Relaxed structures from a DFT study of phenol adsorbed on bare W(110)

They can include metastable forms and reference structures, such as a clean host or a free molecule. Learned potentials proposed many of the starting structures, and made any amorphous part.

A slab (C6H6OW64), relaxed in r2SCAN+rVV10 with the first 32 atoms held:
77
Lattice="10.9511 0 0 -3.6504 10.3248 0 0 0 28" pbc="T T F"
W 0.913 1.291 5
W 3.65 1.291 5
W 6.388 1.291 5
W 9.126 1.291 5
W 0 3.872 5
W 2.738 3.872 5
W 5.476 3.872 5
W 8.213 3.872 5
W -0.913 6.453 5
W 1.825 6.453 5
W 4.563 6.453 5
W 7.301 6.453 5
W -1.825 9.034 5
W 0.913 9.034 5
W 3.65 9.034 5
W 6.388 9.034 5
W 0 0 7.235
W 2.738 0 7.235
W 5.476 0 7.235
W 8.213 0 7.235
W -0.913 2.581 7.235
W 1.825 2.581 7.235
W 4.563 2.581 7.235
W 7.301 2.581 7.235
W -1.825 5.162 7.235
W 0.913 5.162 7.235
W 3.65 5.162 7.235
W 6.388 5.162 7.235
W -2.738 7.744 7.235
W 0 7.744 7.235
W 2.738 7.744 7.235
W 5.476 7.744 7.235
W 0.913 1.291 9.467
W 3.651 1.29 9.485
W 6.394 1.286 9.486
W 9.131 1.284 9.467
W -0.013 3.88 9.478
W 2.739 3.872 9.474
W 5.468 3.861 9.465
W 8.198 3.867 9.47
W 4.572 6.443 9.485
W 7.303 6.438 9.467
W -0.916 6.471 9.483
W 1.821 6.459 9.479
W -1.809 9.038 9.467
W 0.923 9.033 9.483
W 3.653 9.031 9.473
W 6.397 9.025 9.479
W 0.006 0.018 11.629
W 2.743 0.011 11.614
W 5.486 0 11.644
W -0.89 2.554 11.627
W 1.835 2.582 11.646
W 4.57 2.587 11.63
W 7.314 2.568 11.624
W 0.946 5.136 11.622
W 3.647 5.163 11.641
W 2.75 7.74 11.642
W 4.579 10.314 11.64
W -1.794 5.123 11.75
W 6.397 5.15 11.737
W 0.008 7.727 11.706
W 5.45 7.781 11.656
W 8.193 7.754 11.692
C 6.742 7.06 13.604
C -1.782 6.821 13.748
C 7.737 4.81 13.87
C -1.865 5.375 13.915
C 6.557 5.628 13.885
H 5.88 7.691 13.903
C 8.041 7.696 13.868
O -0.531 7.446 13.977
H 7.65 3.796 14.249
H 0.122 6.78 14.246
H -2.825 8.62 14.425
H -1.126 4.878 14.537
H 5.701 5.31 14.467

A slab (C6H6OW64), relaxed in r2SCAN+rVV10 with the first 32 atoms held:
77
Lattice="10.9511 0 0 -3.6504 10.3248 0 0 0 28" pbc="T T F"
W 0.913 1.291 5
W 3.65 1.291 5
W 6.388 1.291 5
W 9.126 1.291 5
W 0 3.872 5
W 2.738 3.872 5
W 5.476 3.872 5
W 8.213 3.872 5
W -0.913 6.453 5
W 1.825 6.453 5
W 4.563 6.453 5
W 7.301 6.453 5
W -1.825 9.034 5
W 0.913 9.034 5
W 3.65 9.034 5
W 6.388 9.034 5
W 0 0 7.235
W 2.738 0 7.235
W 5.476 0 7.235
W 8.213 0 7.235
W -0.913 2.581 7.235
W 1.825 2.581 7.235
W 4.563 2.581 7.235
W 7.301 2.581 7.235
W -1.825 5.162 7.235
W 0.913 5.162 7.235
W 3.65 5.162 7.235
W 6.388 5.162 7.235
W -2.738 7.744 7.235
W 0 7.744 7.235
W 2.738 7.744 7.235
W 5.476 7.744 7.235
W 0.91 1.309 9.482
W 3.647 1.296 9.479
W 6.399 1.28 9.486
W 9.129 1.275 9.467
W 0.017 3.876 9.467
W 2.749 3.871 9.483
W 5.479 3.868 9.473
W 8.223 3.862 9.479
W 4.569 6.448 9.486
W 7.306 6.446 9.467
W -0.911 6.453 9.467
W 1.826 6.452 9.485
W -1.837 9.042 9.478
W 0.915 9.034 9.474
W 3.644 9.023 9.465
W 6.373 9.029 9.47
W 5.474 0 11.642
W 4.577 2.577 11.642
W -1.818 5.179 11.629
W 0.918 5.174 11.614
W 3.662 5.162 11.644
W 6.405 5.15 11.641
W -2.714 7.715 11.626
W 0.011 7.744 11.646
W 2.746 7.75 11.631
W 5.49 7.73 11.623
W -0.877 10.298 11.621
W 1.836 2.565 11.705
W 7.278 2.617 11.658
W 10.02 2.591 11.695
W -3.616 10.285 11.746
W 4.575 10.311 11.739
C 8.576 1.888 13.605
C 0.053 1.655 13.75
C -0.026 0.209 13.912
C 8.395 0.455 13.886
H 7.713 2.516 13.907
C 9.873 2.527 13.871
C 5.928 9.965 13.867
O 1.302 2.282 13.977
H 1.957 1.618 14.245
H 5.845 8.95 14.246
H -0.995 3.45 14.428
H 7.545 0.135 14.475
H -2.932 10.036 14.527

A slab (C6H6OW64), relaxed in r2SCAN+rVV10 with the first 32 atoms held:
77
Lattice="10.9511 0 0 -3.6504 10.3248 0 0 0 28" pbc="T T F"
W 0.913 1.291 5
W 3.65 1.291 5
W 6.388 1.291 5
W 9.126 1.291 5
W 0 3.872 5
W 2.738 3.872 5
W 5.476 3.872 5
W 8.213 3.872 5
W -0.913 6.453 5
W 1.825 6.453 5
W 4.563 6.453 5
W 7.301 6.453 5
W -1.825 9.034 5
W 0.913 9.034 5
W 3.65 9.034 5
W 6.388 9.034 5
W 0 0 7.235
W 2.738 0 7.235
W 5.476 0 7.235
W 8.213 0 7.235
W -0.913 2.581 7.235
W 1.825 2.581 7.235
W 4.563 2.581 7.235
W 7.301 2.581 7.235
W -1.825 5.162 7.235
W 0.913 5.162 7.235
W 3.65 5.162 7.235
W 6.388 5.162 7.235
W -2.738 7.744 7.235
W 0 7.744 7.235
W 2.738 7.744 7.235
W 5.476 7.744 7.235
W 0.917 1.274 9.473
W 3.649 1.293 9.484
W 6.376 1.3 9.481
W 9.123 1.294 9.469
W 0.012 3.864 9.486
W 2.754 3.874 9.472
W 5.481 3.884 9.46
W 8.214 3.872 9.473
W -0.913 6.451 9.472
W 1.821 6.456 9.469
W 4.559 6.458 9.482
W 7.3 6.455 9.484
W -1.834 9.026 9.462
W 0.901 9.044 9.483
W 3.644 9.04 9.475
W 6.381 9.037 9.482
W 8.222 0.01 11.628
W 10.937 0.014 11.631
W 7.31 2.594 11.626
W 10.004 2.606 11.632
W 0.884 5.191 11.636
W 3.635 5.168 11.629
W 6.387 5.165 11.625
W -0.007 7.727 11.633
W 2.726 7.732 11.627
W 5.465 7.748 11.649
W 8.212 7.743 11.624
W 4.571 2.592 11.717
W 9.121 5.172 11.652
W -0.926 10.314 11.722
W 1.864 10.301 11.687
W 1.793 2.609 11.761
C 4.234 0.789 13.787
C 1.801 1.038 13.767
C 3.287 3.046 13.791
C 2.95 0.163 13.919
C 4.464 2.207 13.902
C 1.935 2.493 13.908
O 5.375 0.014 13.996
H 1.47 9.395 14.049
H 0.849 0.628 14.109
H 3.398 4.071 14.146
H 5.321 2.541 14.475
H 1.205 3.027 14.504
H -0.793 9.569 14.486

A slab (C6H6OW64), relaxed in rev-vdW-DF2 with the first 32 atoms held:
77
Lattice="10.9873 0 0 -3.6624 10.3589 0 0 0 28.0924" pbc="T T F"
W 0.916 1.295 5.016
W 3.662 1.295 5.016
W 6.409 1.295 5.016
W 9.156 1.295 5.016
W 0 3.885 5.016
W 2.747 3.885 5.016
W 5.494 3.885 5.016
W 8.24 3.885 5.016
W -0.916 6.474 5.016
W 1.831 6.474 5.016
W 4.578 6.474 5.016
W 7.325 6.474 5.016
W -1.831 9.064 5.016
W 0.916 9.064 5.016
W 3.662 9.064 5.016
W 6.409 9.064 5.016
W 0 0 7.259
W 2.747 0 7.259
W 5.494 0 7.259
W 8.24 0 7.259
W -0.916 2.59 7.259
W 1.831 2.59 7.259
W 4.578 2.59 7.259
W 7.325 2.59 7.259
W -1.831 5.179 7.259
W 0.916 5.179 7.259
W 3.662 5.179 7.259
W 6.409 5.179 7.259
W -2.747 7.77 7.259
W 0 7.77 7.259
W 2.747 7.77 7.259
W 5.494 7.77 7.259
W 0.916 1.297 9.495
W 3.663 1.294 9.513
W 6.415 1.29 9.514
W 9.16 1.289 9.495
W -0.015 3.893 9.506
W 2.748 3.885 9.503
W 5.487 3.873 9.492
W 8.227 3.88 9.496
W -0.921 6.492 9.511
W 1.827 6.481 9.506
W 4.587 6.464 9.513
W 7.326 6.459 9.493
W -1.816 9.068 9.495
W 0.925 9.061 9.513
W 3.667 9.059 9.502
W 6.42 9.055 9.507
W 2.754 0.013 11.65
W 0.01 0.023 11.659
W 5.506 0 11.679
W -0.899 2.566 11.66
W 1.838 2.592 11.68
W 4.581 2.592 11.666
W 7.334 2.57 11.656
W 0.948 5.158 11.655
W 3.659 5.178 11.672
W 0.012 7.755 11.729
W 2.762 7.765 11.676
W 5.474 7.807 11.687
W 8.222 7.777 11.724
W 4.594 10.348 11.674
W -1.802 5.142 11.778
W 6.424 5.161 11.754
C 6.767 7.121 13.662
C -1.786 6.854 13.814
C 7.744 4.853 13.93
C 6.573 5.684 13.922
C 8.077 7.738 13.921
C -1.887 5.404 13.961
O -0.525 7.467 14.039
H 5.907 7.763 13.968
H 0.142 6.775 14.248
H 7.643 3.83 14.306
H -2.812 8.687 14.45
H 5.692 5.361 14.481
H -1.139 4.888 14.569

A slab (C6H6OW64), relaxed in vdW-DF2 with the first 32 atoms held:
77
Lattice="11.2424 0 0 -3.7475 10.5994 0 0 0 28.7448" pbc="T T F"
W 0.937 1.325 5.133
W 3.747 1.325 5.133
W 6.558 1.325 5.133
W 9.369 1.325 5.133
W 0 3.975 5.133
W 2.811 3.975 5.133
W 5.622 3.975 5.133
W 8.431 3.975 5.133
W -0.937 6.625 5.133
W 1.873 6.625 5.133
W 4.684 6.625 5.133
W 7.495 6.625 5.133
W -1.874 9.274 5.133
W 0.937 9.274 5.133
W 3.747 9.274 5.133
W 6.558 9.274 5.133
W 0 0 7.428
W 2.811 0 7.428
W 5.622 0 7.428
W 8.431 0 7.428
W -0.937 2.65 7.428
W 1.873 2.65 7.428
W 4.684 2.65 7.428
W 7.495 2.65 7.428
W -1.874 5.299 7.428
W 0.937 5.299 7.428
W 3.747 5.299 7.428
W 6.558 5.299 7.428
W -2.811 7.95 7.428
W 0 7.95 7.428
W 2.811 7.95 7.428
W 5.622 7.95 7.428
W 0.938 1.33 9.72
W 3.748 1.324 9.736
W 6.562 1.319 9.733
W 9.37 1.322 9.715
W -0.017 3.987 9.731
W 2.811 3.974 9.725
W 5.615 3.965 9.714
W 8.422 3.977 9.729
W -0.949 6.639 9.742
W 1.875 6.626 9.719
W 4.694 6.617 9.734
W 7.502 6.614 9.739
W -1.868 9.282 9.719
W 0.942 9.271 9.737
W 3.754 9.269 9.726
W 6.57 9.265 9.736
W 0.011 0.028 11.927
W 2.822 0.01 11.936
W 4.678 2.644 11.939
W 7.494 2.621 11.925
W 10.305 2.635 11.933
W 0.958 5.311 11.935
W 3.738 5.298 11.932
W 2.838 7.943 11.948
W 0.028 7.964 11.935
W 4.702 10.588 11.947
W 5.633 0 11.957
W 1.873 2.657 11.95
W 6.561 5.258 12.009
W -2.812 7.977 12.037
W 5.611 7.985 11.966
W -1.827 5.266 12.071
C 6.877 7.293 14.116
C 6.632 5.86 14.338
C 7.727 4.976 14.409
C 9.112 5.463 14.401
C 8.231 7.813 14.388
H 6.065 7.957 14.426
C -1.957 6.889 14.566
H 7.563 3.953 14.724
H 5.67 5.548 14.721
H -2.888 8.806 14.797
H -1.397 4.83 14.888
H -0.055 6.726 14.916
O -0.757 7.401 14.999
